Relaxed structures from a DFT study of Lu in place of Ga at the 180° domain wall on (21-30) in wurtzite GaN

They can include metastable forms and reference structures, such as a clean host or a free molecule. Learned potentials proposed many of the starting structures, and made any amorphous part.

The defect with the wall at one place (Ga107LuN108), relaxed in r2SCAN+rVV10:
216
Lattice="10.3488 0 0 0 8.4054 0 -0.0001 2.9988 28.1843" pbc="T T T"
N 2.779 0.241 0.4
N 7.951 0.244 0.405
Ga 4.754 0.259 0.407
Ga 9.926 0.259 0.418
N 5.363 2.03 0.75
N 0.192 2.029 0.754
Ga 2.167 2.01 0.752
Ga 7.339 2.013 0.754
N 2.773 5.656 1.447
N 7.947 5.658 1.45
Ga 4.753 5.661 1.459
Ga 9.926 5.662 1.464
N 0.206 7.449 1.773
Ga 2.144 7.441 1.755
N 5.379 7.45 1.768
Ga 7.317 7.442 1.757
N 2.788 2.65 2.461
Ga 4.729 2.648 2.455
Ga 9.904 2.649 2.457
N 7.962 2.651 2.462
N 0.202 4.44 2.809
Ga 2.144 4.446 2.797
N 5.376 4.44 2.807
Ga 7.318 4.447 2.799
N 2.783 8.052 3.493
Ga 4.729 8.055 3.5
N 7.957 8.052 3.495
Ga 9.904 8.055 3.503
N 0.196 1.447 3.844
Ga 2.144 1.443 3.844
N 5.37 1.447 3.843
Ga 7.318 1.444 3.844
N 2.783 5.046 4.533
Ga 4.73 5.046 4.538
N 7.957 5.047 4.534
Ga 9.904 5.046 4.539
N 0.197 6.846 4.876
Ga 2.146 6.847 4.875
N 5.37 6.846 4.876
Ga 7.32 6.848 4.875
N 2.784 2.046 5.574
Ga 4.733 2.045 5.576
N 7.958 2.047 5.575
Ga 9.907 2.046 5.576
N 0.196 3.846 5.917
Ga 2.143 3.847 5.912
N 5.37 3.846 5.918
Ga 7.317 3.847 5.913
N 2.784 7.446 6.607
Ga 4.731 7.45 6.607
N 7.958 7.447 6.607
Ga 9.906 7.45 6.604
N 0.196 0.841 6.956
Ga 2.142 0.838 6.95
N 5.37 0.841 6.958
Ga 7.316 0.839 6.951
N 2.789 4.452 7.643
N 7.963 4.453 7.644
Ga 4.731 4.447 7.653
Ga 9.906 4.447 7.651
N 0.202 6.242 7.983
Ga 2.143 6.244 7.994
N 5.375 6.243 7.989
Ga 7.316 6.245 7.993
N 2.793 1.441 8.684
N 7.967 1.443 8.684
Ga 4.731 1.451 8.696
Ga 9.906 1.451 8.693
N 0.188 3.235 8.996
Ga 2.167 3.231 8.99
N 5.36 3.236 9.003
Ga 7.339 3.232 8.991
N 2.778 6.863 9.699
Ga 4.754 6.882 9.697
N 7.95 6.867 9.696
Ga 9.926 6.884 9.687
N 0.193 8.649 10.047
Ga 2.167 8.633 10.043
Ga 7.339 8.635 10.044
N 5.364 8.651 10.053
N 2.232 3.842 10.832
N 7.405 3.844 10.833
Ga 0.256 3.858 10.832
Ga 5.431 3.86 10.842
Ga 2.846 5.611 11.182
N 4.82 5.63 11.181
Ga 8.018 5.614 11.178
N 9.994 5.629 11.161
Ga 0.256 9.262 11.888
N 2.236 9.257 11.883
Ga 5.431 9.263 11.896
N 7.41 9.259 11.883
Ga 2.865 2.637 12.189
N 4.804 2.647 12.204
Ga 8.039 2.638 12.188
N 9.977 2.645 12.19
Ga 0.284 6.252 12.857
N 2.224 6.252 12.89
Ga 5.454 6.25 12.886
N 7.394 6.252 12.886
Ga 2.867 8.047 13.233
N 4.809 8.042 13.245
Ga 8.039 8.046 13.231
N 9.982 8.035 13.229
Ga 0.277 3.249 13.922
N 2.225 3.247 13.929
N 7.403 3.248 13.93
Ga 5.455 3.251 13.938
N 9.989 5.055 14.229
Ga 2.865 5.045 14.275
N 4.812 5.05 14.276
Ga 8.042 5.049 14.268
Ga 0.282 8.634 14.959
N 2.228 8.643 14.972
Ga 5.454 8.647 14.977
N 7.401 8.644 14.969
Ga 2.864 2.042 15.311
N 4.812 2.043 15.316
Ga 8.039 2.039 15.309
N 9.988 2.018 15.281
N 2.232 5.647 16.011
Ga 0.277 5.653 15.952
Ga 5.452 5.657 16.003
N 7.391 5.663 15.993
Ga 2.861 7.451 16.364
N 4.809 7.452 16.365
Ga 8.042 7.453 16.36
N 9.995 7.452 16.363
Ga 0.279 2.633 16.999
N 2.233 2.648 17.049
N 7.391 2.627 17.045
Ga 5.451 2.635 17.052
N 9.928 4.399 17.214
Ga 2.908 4.445 17.39
N 4.854 4.447 17.396
Ga 8.008 4.434 17.353
Ga 0.277 8.103 18.095
N 2.231 8.05 18.103
Ga 5.453 8.059 18.093
N 7.395 8.062 18.086
Ga 2.86 9.857 18.448
N 4.807 9.855 18.449
Ga 8.044 9.859 18.444
N 9.996 9.901 18.439
Lu 0.226 5.043 19.139
N 2.371 5.045 19.142
Ga 5.473 5.046 19.144
N 7.458 5.043 19.142
Ga 2.908 6.862 19.494
N 4.854 6.859 19.495
Ga 8.009 6.896 19.503
N 9.932 7.035 19.529
Ga 0.273 10.409 20.222
N 2.229 10.447 20.191
Ga 5.453 10.434 20.188
N 7.395 10.422 20.186
Ga 2.907 3.836 20.545
N 4.854 3.839 20.542
Ga 8.009 3.812 20.574
N 9.929 3.729 20.686
N 2.234 7.443 21.229
Ga 5.452 7.45 21.244
N 7.392 7.448 21.252
Ga 0.28 7.47 21.266
Ga 2.865 9.248 21.585
N 4.811 9.249 21.585
Ga 8.044 9.244 21.591
N 9.99 9.243 21.629
Ga 0.277 4.416 22.331
N 2.232 4.437 22.273
Ga 5.452 4.444 22.287
N 7.391 4.444 22.295
Ga 2.863 6.242 22.621
N 4.809 6.244 22.623
Ga 8.042 6.241 22.625
N 9.994 6.233 22.629
N 2.227 9.847 23.321
Ga 5.451 9.848 23.32
N 7.401 9.85 23.322
Ga 0.277 9.853 23.347
Ga 2.869 3.241 23.664
N 4.813 3.243 23.667
Ga 8.043 3.243 23.672
N 9.988 3.238 23.719
Ga 0.278 6.844 24.363
N 2.226 6.841 24.355
Ga 5.454 6.846 24.353
N 7.403 6.842 24.357
Ga 2.869 8.639 24.698
N 4.816 8.644 24.704
Ga 8.042 8.641 24.701
N 9.988 8.639 24.718
Ga 0.282 3.845 25.433
N 2.224 3.849 25.396
Ga 5.453 3.843 25.404
N 7.394 3.849 25.401
Ga 2.869 5.642 25.746
N 4.81 5.641 25.738
Ga 8.042 5.642 25.749
N 9.984 5.641 25.749
N 2.219 9.243 26.433
N 7.393 9.245 26.435
Ga 5.454 9.253 26.444
Ga 0.28 9.252 26.454
Ga 2.848 11.032 26.743
Ga 8.02 11.034 26.748
N 4.825 11.038 26.754
N 10 11.034 26.772
Ga 5.431 6.279 27.448
Ga 0.257 6.28 27.456
N 2.233 6.26 27.451
N 7.406 6.262 27.453
Ga 2.845 8.03 27.793
N 4.819 8.048 27.8
Ga 8.018 8.032 27.796
N 9.993 8.047 27.808

The defect with the wall at one place (Ga107LuN108), relaxed in r2SCAN+rVV10:
216
Lattice="10.3488 0 0 0 8.4054 0 -0.0001 2.9988 28.1843" pbc="T T T"
N 2.783 0.244 0.383
N 7.956 0.242 0.382
Ga 4.757 0.259 0.392
Ga 9.932 0.258 0.382
N 0.194 2.029 0.711
Ga 2.17 2.014 0.728
N 5.368 2.03 0.731
Ga 7.342 2.01 0.732
N 2.778 5.658 1.433
Ga 4.757 5.662 1.446
N 7.952 5.656 1.433
Ga 9.932 5.661 1.438
N 0.211 7.45 1.74
Ga 2.149 7.443 1.739
Ga 7.323 7.442 1.739
N 5.384 7.452 1.754
Ga 4.734 2.649 2.436
N 2.794 2.652 2.436
N 7.964 2.651 2.44
Ga 9.904 2.651 2.406
N 0.207 4.434 2.779
Ga 2.15 4.445 2.781
N 5.379 4.441 2.795
Ga 7.321 4.446 2.783
N 2.786 8.053 3.48
Ga 4.733 8.056 3.488
N 7.963 8.051 3.479
Ga 9.911 8.053 3.472
Ga 2.147 1.448 3.818
N 5.377 1.449 3.826
Ga 7.323 1.444 3.825
N 0.2 1.455 3.779
N 2.788 5.043 4.519
Ga 4.735 5.046 4.527
N 7.961 5.043 4.522
Ga 9.907 5.033 4.508
N 0.2 6.822 4.831
Ga 2.15 6.843 4.859
N 5.376 6.847 4.865
Ga 7.324 6.846 4.861
N 2.797 2.062 5.543
Ga 9.911 2.052 5.502
N 7.957 2.046 5.561
Ga 4.737 2.057 5.553
Ga 7.327 3.85 5.914
N 0.194 3.851 5.913
Ga 2.147 3.852 5.91
N 5.38 3.852 5.915
Ga 9.909 7.438 6.548
N 2.798 7.432 6.595
Ga 4.737 7.439 6.601
N 7.955 7.453 6.599
N 0.261 0.798 6.763
Ga 2.182 0.833 6.903
N 5.334 0.846 6.946
Ga 7.28 0.844 6.94
N 2.793 4.462 7.635
Ga 4.735 4.458 7.643
Ga 9.912 4.502 7.644
N 7.958 4.449 7.653
N 0.192 6.301 7.989
Ga 2.144 6.258 7.994
N 5.382 6.254 7.999
Ga 7.329 6.256 7.998
N 2.73 1.442 8.692
Ga 4.715 1.445 8.693
N 7.817 1.444 8.692
Lu 9.963 1.442 8.688
N 5.334 3.258 9.044
Ga 7.281 3.261 9.044
Ga 2.18 3.295 9.052
N 0.257 3.435 9.079
N 2.793 6.822 9.735
Ga 4.735 6.833 9.737
N 7.959 6.846 9.741
Ga 9.915 6.809 9.771
Ga 2.18 8.617 10.123
N 5.334 8.643 10.091
Ga 7.281 8.64 10.094
N 0.259 8.533 10.235
N 2.797 3.847 10.801
Ga 4.737 3.848 10.793
N 7.955 3.842 10.778
Ga 9.909 3.869 10.814
Ga 2.145 5.643 11.14
N 5.377 5.648 11.134
Ga 7.324 5.647 11.134
N 0.198 5.642 11.178
N 2.797 9.249 11.844
Ga 4.736 9.248 11.836
N 7.956 9.241 11.822
Ga 9.911 9.22 11.88
N 0.194 2.632 12.177
Ga 2.146 2.64 12.174
N 5.379 2.643 12.172
Ga 7.326 2.641 12.17
N 2.787 6.249 12.871
Ga 4.737 6.247 12.869
N 7.961 6.246 12.87
Ga 9.911 6.252 12.896
Ga 2.145 8.047 13.222
N 5.375 8.047 13.216
Ga 7.319 8.046 13.213
N 0.2 8.043 13.268
N 2.785 3.241 13.906
Ga 4.734 3.245 13.902
N 7.962 3.24 13.904
Ga 9.91 3.243 13.912
Ga 7.319 5.038 14.247
N 0.2 5.038 14.267
Ga 2.146 5.04 14.25
N 5.372 5.043 14.253
N 2.794 8.654 14.95
N 7.964 8.654 14.945
Ga 4.735 8.648 14.953
Ga 9.906 8.649 14.983
N 0.204 2.041 15.298
Ga 2.146 2.041 15.298
N 5.378 2.04 15.287
Ga 7.319 2.041 15.295
N 2.795 5.645 15.984
N 7.969 5.643 15.982
Ga 4.734 5.652 15.993
Ga 9.908 5.651 16.003
N 0.188 7.433 16.321
Ga 2.168 7.434 16.297
N 5.363 7.437 16.303
Ga 7.34 7.431 16.292
N 2.782 2.661 17.002
Ga 4.757 2.678 16.997
N 7.955 2.659 17
Ga 9.931 2.68 17.005
Ga 2.17 4.431 17.345
N 5.369 4.447 17.349
Ga 7.343 4.429 17.343
N 0.195 4.446 17.358
N 2.237 8.048 18.138
N 7.409 8.045 18.133
Ga 5.434 8.062 18.141
Ga 0.262 8.062 18.152
Ga 2.849 9.817 18.487
N 4.825 9.834 18.483
Ga 8.021 9.814 18.486
N 9.996 9.833 18.487
Ga 0.262 5.06 19.197
N 2.241 5.056 19.183
Ga 5.435 5.059 19.192
N 7.415 5.054 19.181
Ga 2.871 6.84 19.491
N 4.809 6.848 19.501
Ga 8.043 6.839 19.489
N 9.982 6.847 19.506
Ga 0.284 10.453 20.191
N 2.225 10.455 20.196
Ga 5.458 10.452 20.189
N 7.399 10.454 20.195
Ga 2.87 3.845 20.532
N 4.812 3.839 20.54
Ga 8.043 3.844 20.531
N 9.986 3.838 20.542
N 7.405 7.45 21.227
Ga 0.284 7.453 21.236
N 2.231 7.45 21.228
Ga 5.459 7.453 21.234
Ga 2.869 9.247 21.578
Ga 8.044 9.247 21.577
N 4.817 9.251 21.576
N 9.991 9.251 21.577
Ga 0.283 4.444 22.272
N 2.23 4.445 22.267
Ga 5.458 4.444 22.272
N 7.404 4.444 22.266
Ga 2.868 6.246 22.609
N 4.817 6.245 22.61
Ga 8.041 6.246 22.608
N 9.991 6.244 22.61
Ga 0.28 9.849 23.309
Ga 5.454 9.849 23.31
N 7.404 9.85 23.308
N 2.23 9.85 23.308
Ga 2.87 3.245 23.647
Ga 8.045 3.245 23.646
N 4.817 3.245 23.651
N 9.991 3.244 23.65
Ga 0.282 6.848 24.338
N 2.23 6.845 24.341
Ga 5.457 6.848 24.341
N 7.404 6.844 24.341
Ga 2.871 8.642 24.685
N 4.817 8.645 24.692
Ga 8.046 8.641 24.684
N 9.992 8.644 24.69
Ga 0.282 3.845 25.384
Ga 5.456 3.845 25.387
N 2.224 3.851 25.378
N 7.398 3.85 25.377
Ga 2.872 5.644 25.727
N 4.813 5.641 25.722
Ga 8.045 5.643 25.728
N 9.986 5.641 25.717
N 2.221 9.247 26.418
N 7.395 9.245 26.417
Ga 0.282 9.254 26.427
Ga 5.457 9.254 26.43
Ga 2.849 11.036 26.725
N 4.828 11.04 26.737
Ga 8.021 11.034 26.724
N 10 11.038 26.73
Ga 0.263 6.282 27.421
N 2.238 6.265 27.43
Ga 5.434 6.28 27.431
N 7.41 6.261 27.433
Ga 2.849 8.034 27.778
N 4.824 8.049 27.787
Ga 8.021 8.031 27.777
N 9.995 8.047 27.781

The defect with the wall at one place (Ga107LuN108), relaxed in r2SCAN+rVV10:
216
Lattice="10.3488 0 0 0 8.4054 0 -0.0001 2.9988 28.1843" pbc="T T T"
N 2.781 0.244 0.389
N 7.955 0.244 0.39
Ga 4.756 0.259 0.396
Ga 9.93 0.26 0.396
N 0.193 2.029 0.739
Ga 2.169 2.012 0.741
N 5.367 2.029 0.74
Ga 7.342 2.012 0.743
N 2.777 5.658 1.437
Ga 4.756 5.661 1.448
N 7.95 5.658 1.437
Ga 9.93 5.662 1.446
Ga 2.147 7.442 1.743
Ga 7.321 7.442 1.744
N 0.209 7.45 1.754
N 5.383 7.45 1.756
Ga 4.733 2.648 2.445
Ga 9.907 2.649 2.442
N 2.792 2.651 2.45
N 7.966 2.651 2.451
N 0.206 4.441 2.79
Ga 2.148 4.447 2.785
N 5.38 4.441 2.795
Ga 7.322 4.447 2.786
N 2.787 8.051 3.482
Ga 4.734 8.054 3.49
N 7.961 8.052 3.483
Ga 9.908 8.055 3.486
N 0.201 1.446 3.827
Ga 2.149 1.443 3.832
N 5.375 1.447 3.832
Ga 7.323 1.443 3.833
N 2.789 5.047 4.52
Ga 4.735 5.046 4.526
N 7.962 5.048 4.521
Ga 9.909 5.048 4.518
N 0.201 6.846 4.862
Ga 2.151 6.848 4.864
N 5.375 6.847 4.867
Ga 7.325 6.849 4.865
N 2.789 2.045 5.563
Ga 4.739 2.044 5.566
N 7.963 2.046 5.565
Ga 9.913 2.043 5.559
N 0.202 3.845 5.888
Ga 2.148 3.846 5.897
N 5.376 3.846 5.904
Ga 7.322 3.846 5.899
N 2.788 7.445 6.598
Ga 4.736 7.449 6.599
N 7.963 7.447 6.6
Ga 9.911 7.45 6.593
N 0.199 0.841 6.941
Ga 2.146 0.838 6.939
N 5.377 0.841 6.949
Ga 7.324 0.84 6.945
Ga 4.738 4.447 7.639
Ga 9.91 4.446 7.616
N 2.798 4.453 7.626
N 7.967 4.452 7.63
N 0.205 6.235 7.968
Ga 2.146 6.242 7.984
N 5.38 6.242 7.983
Ga 7.321 6.244 7.987
N 2.801 1.44 8.672
Ga 4.737 1.449 8.687
N 7.972 1.445 8.684
Ga 9.913 1.451 8.682
N 0.207 3.239 8.947
Ga 2.182 3.231 8.974
N 5.359 3.237 8.993
Ga 7.34 3.237 8.981
N 2.779 6.854 9.692
Ga 4.752 6.875 9.694
N 7.955 6.863 9.693
Ga 9.929 6.87 9.676
N 0.212 8.626 10.009
Ga 2.182 8.628 10.03
N 5.362 8.646 10.046
Ga 7.338 8.63 10.04
N 2.233 3.84 10.825
Ga 0.248 3.87 10.77
Ga 5.426 3.871 10.83
N 7.388 3.867 10.818
Ga 2.836 5.614 11.188
N 4.81 5.636 11.19
Ga 8.019 5.622 11.188
N 10 5.638 11.185
Ga 0.25 9.246 11.834
N 7.391 9.242 11.884
N 2.24 9.26 11.874
Ga 5.425 9.251 11.893
N 9.91 2.596 11.997
Ga 8.002 2.627 12.142
Ga 2.903 2.636 12.178
N 4.839 2.648 12.198
Ga 0.276 6.303 12.891
N 2.222 6.253 12.905
Ga 5.451 6.261 12.89
N 7.387 6.268 12.89
Ga 2.855 8.056 13.243
Ga 8.04 8.059 13.245
N 9.986 8.094 13.245
N 4.797 8.047 13.256
Lu 0.219 3.243 13.929
N 2.363 3.245 13.939
Ga 5.472 3.249 13.947
N 7.456 3.245 13.941
Ga 2.904 5.058 14.295
N 4.851 5.06 14.295
Ga 8.007 5.094 14.305
N 9.93 5.234 14.329
Ga 0.273 8.61 15.026
N 2.226 8.645 14.991
Ga 5.451 8.633 14.993
N 7.392 8.622 14.99
Ga 2.9 2.036 15.342
N 4.85 2.039 15.341
Ga 8.006 2.013 15.373
N 9.929 1.932 15.481
N 2.231 5.643 16.029
Ga 5.449 5.649 16.044
N 7.389 5.648 16.053
Ga 0.277 5.669 16.064
Ga 2.862 7.448 16.384
N 4.808 7.448 16.386
Ga 8.04 7.444 16.392
N 9.986 7.442 16.428
Ga 0.275 2.617 17.13
N 2.23 2.636 17.074
Ga 5.45 2.644 17.086
N 7.389 2.644 17.096
Ga 2.86 4.441 17.421
N 4.807 4.444 17.423
Ga 8.04 4.441 17.425
N 9.991 4.433 17.428
N 2.225 8.047 18.12
Ga 5.45 8.048 18.118
N 7.399 8.049 18.121
Ga 0.276 8.053 18.144
Ga 2.865 9.846 18.469
N 4.811 9.846 18.468
Ga 8.039 9.847 18.477
N 9.985 9.842 18.518
Ga 0.275 5.042 19.163
N 2.224 5.044 19.154
Ga 5.451 5.044 19.154
N 7.4 5.044 19.157
Ga 2.864 6.844 19.503
N 4.813 6.845 19.502
Ga 8.037 6.845 19.506
N 9.986 6.84 19.515
Ga 0.279 10.449 20.228
N 2.227 10.449 20.202
Ga 5.45 10.448 20.2
N 7.397 10.449 20.206
Ga 2.865 3.845 20.541
N 4.813 3.844 20.54
Ga 8.038 3.844 20.544
N 9.987 3.845 20.551
Ga 0.277 7.445 21.244
N 2.226 7.446 21.235
Ga 5.451 7.446 21.235
N 7.4 7.447 21.237
Ga 2.866 9.246 21.584
N 4.813 9.246 21.584
Ga 8.038 9.246 21.587
N 9.987 9.242 21.6
Ga 0.277 4.446 22.279
N 2.226 4.446 22.273
Ga 5.451 4.444 22.273
N 7.399 4.446 22.274
Ga 2.865 6.245 22.619
N 4.813 6.244 22.619
Ga 8.039 6.245 22.621
N 9.987 6.244 22.626
Ga 0.277 9.847 23.326
N 2.227 9.848 23.317
Ga 5.451 9.847 23.317
N 7.4 9.848 23.318
Ga 2.867 3.244 23.653
N 4.814 3.244 23.656
Ga 8.041 3.244 23.654
N 9.988 3.244 23.66
Ga 5.453 6.847 24.348
Ga 0.279 6.848 24.353
N 2.227 6.844 24.35
N 7.401 6.844 24.352
Ga 2.869 8.641 24.693
N 4.814 8.644 24.699
Ga 8.042 8.641 24.695
N 9.988 8.643 24.705
Ga 0.279 3.844 25.395
Ga 5.453 3.844 25.392
N 2.222 3.85 25.384
N 7.396 3.85 25.384
Ga 2.869 5.642 25.737
N 4.81 5.64 25.731
Ga 8.043 5.642 25.738
N 9.984 5.639 25.733
N 2.218 9.246 26.426
N 7.392 9.246 26.427
Ga 0.28 9.254 26.44
Ga 5.454 9.254 26.437
Ga 2.846 11.035 26.732
N 4.825 11.039 26.742
Ga 8.02 11.035 26.733
N 9.999 11.039 26.744
Ga 0.258 6.279 27.44
N 2.234 6.261 27.441
Ga 5.432 6.278 27.439
N 7.408 6.261 27.442
Ga 2.846 8.031 27.784
N 4.821 8.047 27.791
Ga 8.019 8.031 27.784
N 9.994 8.047 27.791

The defect with the wall at one place (Ga107LuN108), relaxed in r2SCAN+rVV10:
216
Lattice="10.3488 0 0 0 8.4054 0 -0.0001 2.9988 28.1843" pbc="T T T"
N 2.779 0.243 0.389
N 7.953 0.244 0.39
Ga 4.754 0.26 0.396
Ga 9.928 0.26 0.397
N 0.192 2.029 0.738
Ga 2.167 2.012 0.741
N 5.365 2.03 0.739
Ga 7.341 2.012 0.741
N 2.775 5.657 1.437
Ga 4.754 5.662 1.448
N 7.948 5.658 1.437
Ga 9.928 5.662 1.446
Ga 2.145 7.442 1.744
Ga 7.319 7.442 1.744
N 0.207 7.45 1.754
N 5.381 7.451 1.756
Ga 4.731 2.649 2.443
Ga 9.905 2.649 2.441
N 2.79 2.651 2.449
N 7.964 2.652 2.449
N 0.204 4.441 2.791
Ga 2.146 4.447 2.787
N 5.377 4.441 2.796
Ga 7.319 4.448 2.785
N 2.785 8.051 3.482
Ga 4.731 8.055 3.489
N 7.959 8.052 3.482
Ga 9.905 8.054 3.487
N 0.198 1.446 3.825
Ga 2.146 1.443 3.829
N 5.372 1.447 3.829
Ga 7.32 1.443 3.83
N 2.785 5.047 4.522
Ga 4.731 5.048 4.526
N 7.959 5.049 4.519
Ga 9.906 5.049 4.518
N 0.198 6.848 4.864
Ga 2.148 6.848 4.866
N 5.372 6.848 4.868
Ga 7.322 6.85 4.865
N 2.786 2.045 5.559
Ga 4.734 2.045 5.561
N 7.96 2.047 5.559
Ga 9.908 2.043 5.555
N 0.2 3.843 5.889
Ga 2.147 3.845 5.904
N 5.372 3.845 5.904
Ga 7.319 3.847 5.899
N 2.785 7.448 6.602
Ga 4.735 7.449 6.603
Ga 9.91 7.449 6.598
N 7.96 7.451 6.599
N 0.197 0.844 6.937
Ga 2.144 0.844 6.939
N 5.374 0.846 6.945
Ga 7.321 0.846 6.941
N 2.785 4.442 7.636
Ga 4.73 4.45 7.633
N 7.959 4.447 7.628
Ga 9.907 4.447 7.61
N 0.197 6.238 7.975
Ga 2.143 6.238 7.978
N 5.372 6.246 7.987
Ga 7.319 6.244 7.977
N 2.792 1.45 8.669
Ga 4.733 1.446 8.68
Ga 9.912 1.442 8.676
N 7.967 1.454 8.675
N 0.206 3.245 8.982
Ga 2.147 3.242 9.028
N 5.372 3.243 9.013
Ga 7.31 3.248 9.011
N 2.793 6.832 9.716
Ga 9.91 6.843 9.714
Ga 4.729 6.854 9.725
N 7.969 6.851 9.71
N 0.208 8.615 10
Ga 2.183 8.627 10.015
N 5.356 8.641 10.034
Ga 7.338 8.638 10.021
N 2.791 3.853 10.737
Ga 4.771 3.886 10.728
N 7.918 3.887 10.714
Ga 9.895 3.889 10.665
N 0.188 5.645 11.092
Ga 2.168 5.621 11.086
N 5.356 5.661 11.092
Ga 7.329 5.653 11.077
Ga 0.26 9.243 11.824
N 2.245 9.245 11.863
N 7.394 9.235 11.87
Ga 5.431 9.253 11.879
N 9.943 2.574 12.04
Ga 2.9 2.599 12.219
N 4.874 2.637 12.215
Ga 7.989 2.608 12.177
Ga 0.255 6.313 12.931
N 2.239 6.252 12.928
Ga 5.431 6.274 12.935
N 7.401 6.275 12.916
Ga 2.86 8.044 13.238
Ga 8.046 8.053 13.236
N 9.988 8.1 13.243
N 4.797 8.058 13.253
Lu 0.231 3.247 13.936
N 2.371 3.242 13.945
Ga 5.479 3.248 13.941
N 7.455 3.248 13.946
Ga 2.907 5.058 14.289
N 4.848 5.052 14.3
Ga 8.008 5.096 14.298
N 9.925 5.231 14.337
Ga 0.277 8.613 15.027
N 2.23 8.645 14.988
Ga 5.457 8.639 14.992
N 7.396 8.625 14.985
Ga 2.907 2.03 15.35
N 4.854 2.042 15.343
Ga 8.011 2.012 15.376
N 9.932 1.931 15.485
N 2.234 5.639 16.029
Ga 5.453 5.648 16.049
N 7.391 5.646 16.053
Ga 0.282 5.669 16.07
Ga 2.864 7.446 16.381
N 4.811 7.449 16.382
Ga 8.042 7.444 16.387
N 9.989 7.442 16.426
Ga 0.277 2.616 17.132
N 2.232 2.635 17.076
Ga 5.453 2.644 17.088
N 7.392 2.644 17.097
Ga 2.862 4.441 17.422
N 4.809 4.443 17.424
Ga 8.041 4.442 17.425
N 9.993 4.433 17.43
N 2.227 8.045 18.118
Ga 5.452 8.048 18.117
N 7.401 8.049 18.119
Ga 0.278 8.053 18.143
Ga 2.867 9.844 18.47
N 4.813 9.846 18.468
Ga 8.041 9.847 18.477
N 9.987 9.841 18.519
Ga 0.277 5.042 19.165
N 2.226 5.043 19.155
Ga 5.453 5.044 19.156
N 7.402 5.044 19.158
Ga 2.865 6.844 19.502
N 4.814 6.845 19.501
Ga 8.039 6.845 19.504
N 9.987 6.84 19.515
Ga 0.28 10.448 20.23
N 2.229 10.448 20.203
Ga 5.451 10.447 20.201
N 7.399 10.448 20.206
Ga 2.866 3.844 20.542
N 4.814 3.844 20.541
Ga 8.039 3.844 20.544
N 9.988 3.845 20.551
Ga 0.277 7.444 21.244
N 2.227 7.446 21.235
Ga 5.452 7.446 21.234
N 7.401 7.447 21.236
Ga 2.866 9.245 21.585
N 4.814 9.245 21.584
Ga 8.039 9.246 21.587
N 9.987 9.242 21.601
Ga 0.278 4.446 22.28
N 2.227 4.445 22.273
Ga 5.452 4.444 22.273
N 7.4 4.445 22.275
Ga 2.865 6.245 22.619
N 4.814 6.244 22.618
Ga 8.039 6.245 22.62
N 9.987 6.244 22.626
Ga 0.277 9.846 23.327
N 2.227 9.848 23.317
Ga 5.451 9.847 23.317
N 7.4 9.848 23.318
Ga 2.867 3.244 23.653
N 4.814 3.244 23.656
Ga 8.041 3.244 23.654
N 9.988 3.244 23.661
Ga 5.453 6.847 24.348
Ga 0.278 6.847 24.353
N 2.226 6.844 24.35
N 7.4 6.844 24.351
Ga 2.868 8.641 24.694
N 4.814 8.644 24.699
Ga 8.042 8.641 24.694
N 9.988 8.643 24.706
Ga 0.278 3.844 25.395
N 2.221 3.85 25.384
Ga 5.453 3.844 25.392
N 7.395 3.85 25.384
Ga 2.868 5.642 25.737
N 4.809 5.64 25.73
Ga 8.042 5.642 25.737
N 9.983 5.639 25.733
N 2.217 9.246 26.426
N 7.391 9.246 26.426
Ga 0.279 9.254 26.44
Ga 5.453 9.254 26.437
Ga 2.845 11.035 26.732
N 4.824 11.039 26.742
Ga 8.019 11.035 26.732
N 9.998 11.039 26.744
Ga 0.257 6.279 27.439
N 2.233 6.261 27.441
Ga 5.431 6.279 27.438
N 7.407 6.261 27.441
Ga 2.845 8.031 27.784
N 4.819 8.047 27.791
Ga 8.018 8.031 27.784
N 9.993 8.046 27.791
